Relaxed structures: Fm-3m Al(111) on P6/mmm CoSn(0001)

13 cells of Al(111) on 4 of CoSn(0001), with [13-4] along [11-20]; the film is strained by +3.2% and +3.2% in the plane and −2.3% along its normal. The learned potential PET-MAD placed the film on the substrate, for up to three pairs of terminations. DFT then relaxed up to 6 Å on each side of the interface, with the rest of the substrate held and the rest of the film rigid, and the same atoms of each slab alone.

The interface (Al78Co36Sn36), relaxed in r2SCAN+rVV10:
150
Lattice="10.4619 0 0 -5.2309 9.0603 0 0 0 38.4" pbc="T T F"
Sn 2.616 1.513 7.39
Sn 7.847 1.513 7.39
Sn 0 3.023 7.39
Sn 5.231 3.023 7.39
Sn 0.001 6.043 7.39
Sn 5.232 6.043 7.39
Sn -2.616 7.553 7.39
Sn 2.615 7.553 7.39
Co 2.614 0.002 9.527
Sn 5.229 0 9.49
Co 7.845 0.002 9.527
Sn 10.46 0 9.49
Co -1.309 2.268 9.528
Co 1.306 2.264 9.527
Co 3.922 2.268 9.528
Co 6.537 2.264 9.527
Co -0.001 4.532 9.527
Sn 2.613 4.53 9.49
Co 5.229 4.532 9.527
Sn 7.844 4.53 9.49
Co -3.925 6.798 9.528
Co -1.31 6.794 9.527
Co 1.306 6.798 9.528
Co 3.921 6.794 9.527
Sn 2.617 1.511 11.608
Sn 7.848 1.511 11.608
Sn 0 3.023 11.609
Sn 5.231 3.023 11.609
Sn 0.001 6.041 11.608
Sn 5.232 6.041 11.608
Sn -2.615 7.553 11.609
Sn 2.616 7.553 11.609
Co 2.626 0.023 13.686
Co 9.153 2.24 13.67
Co 1.32 2.253 13.682
Co 3.901 2.272 13.683
Co 6.509 2.254 13.673
Co 0.026 4.522 13.674
Co 5.203 4.551 13.673
Co -3.926 6.834 13.675
Co -1.281 6.821 13.673
Co 1.322 6.806 13.68
Co 3.909 6.811 13.681
Co 2.61 9.049 13.68
Sn -0.001 0.005 13.783
Sn 5.23 0.008 13.774
Sn 2.613 4.537 13.771
Sn -2.617 4.537 13.868
Sn 7.782 1.476 15.741
Sn 0.009 2.952 15.739
Sn 5.156 3.066 15.745
Sn 0.063 6.022 15.746
Sn 5.222 6.121 15.747
Sn -2.557 7.601 15.748
Sn 2.615 1.52 15.819
Sn 2.609 7.561 15.814
Sn -2.605 4.527 16.838
Sn 5.22 0.006 17.425
Sn 10.451 0.015 17.409
Sn 2.629 4.559 17.425
Co 9.014 2.321 17.807
Co 6.479 2.406 17.816
Co -0.05 4.433 17.809
Co 5.362 4.651 17.834
Co -1.296 6.629 17.841
Co -3.796 6.787 17.82
Co 7.732 0.041 17.971
Co 1.236 2.191 18.003
Co 3.874 2.385 17.994
Co 1.325 6.723 17.974
Co 3.98 6.893 17.976
Co -2.513 9.055 17.994
Al 7.793 4.598 19.486
Al 7.57 1.727 19.738
Al -0.024 5.723 19.75
Al -0.322 2.913 19.756
Al 5.236 3.363 19.761
Al 5.501 6.233 19.751
Al -2.36 7.399 19.768
Al 1.294 0.571 19.864
Al 4.082 0.89 19.867
Al 2.411 3.159 19.865
Al 2.785 6.007 19.862
Al 1.137 8.202 19.863
Al 3.865 8.539 19.856
Al 5.81 0.638 22.049
Al -1.062 4.192 22.032
Al 1.743 4.804 22.047
Al 5.407 8.278 22.042
Al 8.705 1.338 22.099
Al 0.989 2.083 22.121
Al 3.84 2.659 22.12
Al 6.683 3.375 22.05
Al 4.551 5.419 22.098
Al -3.128 6.148 22.051
Al -0.302 6.969 22.096
Al 2.575 7.59 22.146
Al -2.313 8.969 22.124
Al 7.395 0.17 24.331
Al -0.251 0.867 24.331
Al 2.566 1.564 24.331
Al 5.383 2.261 24.331
Al 8.199 2.958 24.331
Al 0.554 3.655 24.331
Al 3.371 4.352 24.331
Al 6.188 5.049 24.331
Al -1.458 5.746 24.331
Al 1.359 6.442 24.331
Al 4.176 7.14 24.331
Al -3.47 7.836 24.331
Al -0.653 8.533 24.331
Al 1.359 0.402 26.575
Al 4.176 1.099 26.575
Al 6.992 1.796 26.575
Al -0.653 2.493 26.575
Al 2.164 3.19 26.575
Al 4.98 3.887 26.575
Al 7.797 4.584 26.575
Al 0.152 5.281 26.575
Al 2.969 5.978 26.575
Al 5.785 6.675 26.575
Al -1.86 7.372 26.575
Al 0.957 8.069 26.575
Al 3.773 8.766 26.575
Al 5.788 0.632 28.813
Al 8.604 1.328 28.813
Al 0.959 2.025 28.813
Al 3.776 2.722 28.813
Al 6.593 3.419 28.813
Al -1.053 4.116 28.813
Al 1.764 4.813 28.813
Al 4.581 5.51 28.813
Al -3.064 6.207 28.813
Al -0.248 6.904 28.813
Al 2.569 7.601 28.813
Al 5.385 8.298 28.813
Al -2.26 8.995 28.813
Al 7.395 0.161 31.087
Al -0.251 0.858 31.087
Al 2.566 1.555 31.087
Al 5.383 2.252 31.087
Al 8.199 2.949 31.087
Al 0.554 3.646 31.087
Al 3.371 4.343 31.087
Al 6.188 5.04 31.087
Al -1.458 5.737 31.087
Al 1.359 6.434 31.087
Al 4.176 7.131 31.087
Al -3.47 7.828 31.087
Al -0.653 8.525 31.087

The strained slab of Fm-3m Al(111) alone (Al78), relaxed in r2SCAN+rVV10:
78
Lattice="10.4619 0 0 -5.2309 9.0603 0 0 0 25.6" pbc="T T F"
Al 1.357 0.42 7.145
Al 4.173 1.117 7.145
Al 6.99 1.814 7.145
Al -0.655 2.511 7.145
Al 2.161 3.208 7.145
Al 4.978 3.905 7.145
Al 7.795 4.601 7.145
Al 0.15 5.298 7.145
Al 2.966 5.995 7.145
Al 5.783 6.692 7.145
Al -1.862 7.389 7.145
Al 0.954 8.086 7.145
Al 3.771 8.783 7.145
Al 5.786 0.65 9.445
Al 8.603 1.347 9.445
Al 0.958 2.044 9.445
Al 3.774 2.741 9.445
Al 6.591 3.438 9.445
Al -1.054 4.135 9.445
Al 1.762 4.832 9.445
Al 4.579 5.529 9.445
Al -3.066 6.226 9.445
Al -0.249 6.923 9.445
Al 2.567 7.62 9.445
Al 5.384 8.317 9.445
Al -2.261 9.014 9.445
Al 7.39 0.195 11.678
Al -0.255 0.892 11.678
Al 2.562 1.589 11.678
Al 5.378 2.286 11.678
Al 8.195 2.983 11.678
Al 0.55 3.679 11.678
Al 3.366 4.376 11.678
Al 6.183 5.073 11.678
Al -1.462 5.77 11.678
Al 1.355 6.467 11.678
Al 4.171 7.164 11.678
Al -3.474 7.861 11.678
Al -0.657 8.558 11.678
Al 1.355 0.427 13.922
Al 4.171 1.124 13.922
Al 6.988 1.821 13.922
Al -0.657 2.518 13.922
Al 2.159 3.215 13.922
Al 4.976 3.912 13.922
Al 7.793 4.609 13.922
Al 0.147 5.306 13.922
Al 2.964 6.003 13.922
Al 5.781 6.7 13.922
Al -1.865 7.396 13.922
Al 0.952 8.093 13.922
Al 3.769 8.79 13.922
Al 5.783 0.656 16.16
Al 8.6 1.353 16.16
Al 0.955 2.05 16.16
Al 3.772 2.747 16.16
Al 6.588 3.444 16.16
Al -1.057 4.141 16.16
Al 1.76 4.838 16.16
Al 4.576 5.535 16.16
Al -3.069 6.232 16.16
Al -0.252 6.929 16.16
Al 2.564 7.626 16.16
Al 5.381 8.323 16.16
Al -2.264 9.02 16.16
Al 7.39 0.186 18.435
Al -0.255 0.883 18.435
Al 2.562 1.58 18.435
Al 5.378 2.277 18.435
Al 8.195 2.974 18.435
Al 0.55 3.671 18.435
Al 3.366 4.368 18.435
Al 6.183 5.064 18.435
Al -1.462 5.761 18.435
Al 1.355 6.458 18.435
Al 4.171 7.155 18.435
Al -3.474 7.852 18.435
Al -0.657 8.549 18.435
